Relaxed point defects in MgGeTeO6 (P42nm)

Each is one defect in a periodic cell, named by the atoms that it adds and removes. Nearby atoms may have rearranged, and its site needn't be the most stable one. Unless it was free, the lattice is the bulk crystal's, which may come from another functional.

One O vacancy (Ge10Mg10O59Te10), relaxed in r2SCAN:
89
Lattice="0 4.5537 8.9249 -4.5537 -9.1074 0 18.2147 13.661 0" pbc="T T T"
Mg -0.052 -4.587 0.043
O 1.395 -3.107 0.012
O 3.106 -1.42 0.005
Mg 0.001 0 0.018
Mg 4.563 0 0.029
Mg 9.105 4.552 0.016
Mg 13.634 9.1 0.012
O 16.758 12.233 0.013
O -1.483 -6.022 0.067
Te 2.281 -2.281 1.523
Te 6.814 2.293 1.507
Te 11.391 6.822 1.511
Te 15.872 11.324 1.478
O -0.922 -3.618 1.576
O 0.928 -0.826 1.65
O 3.731 0.868 1.582
Te 2.176 2.186 1.569
O 10.001 3.628 1.568
O 5.482 3.679 1.582
O 8.198 5.456 1.578
O 12.844 5.48 1.647
O 10.035 8.167 1.57
O 14.518 8.289 1.574
O 12.721 10.039 1.562
O 1.325 -3.177 2.921
O -1.449 -1.425 2.936
O 3.215 -1.376 2.923
Ge 4.568 0.013 2.945
O 5.924 1.361 2.931
O 7.754 3.207 2.921
O 3.245 3.255 2.941
O 10.482 5.865 2.909
O 12.283 7.755 2.923
Ge 13.636 9.108 2.941
O 14.973 10.467 2.927
Ge -0.187 -0.192 2.995
Ge 4.535 4.545 2.988
Ge 9.098 4.536 2.97
O -3.72 -5.444 4.431
O 0.857 -0.82 4.422
O 3.663 0.853 4.433
O 9.939 8.277 4.444
O 12.81 9.94 4.447
O 17.392 14.523 4.417
O -0.832 -3.679 4.485
Mg 6.838 2.281 4.487
Mg 2.393 2.406 4.522
O 5.431 3.733 4.485
O 8.262 5.401 4.452
Mg 6.842 6.829 4.484
Mg 11.36 6.837 4.474
Mg 15.896 11.342 4.513
O 14.506 12.806 4.455
O -1.368 -1.354 6.039
Te 0.005 0.017 5.98
O 1.384 1.38 6.01
Te 4.582 4.579 5.99
Te 9.108 4.551 5.968
O 10.478 5.926 6.027
O 5.937 5.954 6.047
O 12.285 7.723 6.023
O 7.724 7.755 6.038
Te 9.085 9.125 5.958
Te 13.661 9.09 5.957
O 15.028 10.448 6.038
O 10.452 10.491 6.033
O 12.3 12.279 6.045
O 3.203 3.214 6.095
O 0.92 -0.902 7.385
O -0.925 0.937 7.381
O 3.617 0.934 7.385
Ge 2.263 2.279 7.448
O 0.894 3.594 7.373
O 5.503 3.637 7.396
O 3.66 5.499 7.386
O 8.179 5.48 7.369
Ge 6.837 6.842 7.441
Ge 11.374 6.848 7.414
O 10.02 8.195 7.359
O 12.708 9.994 7.358
Ge 11.39 11.371 7.428
O 14.585 12.744 7.366
Ge -2.284 -2.286 7.465
O -3.155 -3.16 8.811
O 5.979 5.999 8.907
O 7.676 7.693 8.911
O 10.565 10.498 8.924
O 12.255 12.192 8.916
O 15.055 15.083 8.867
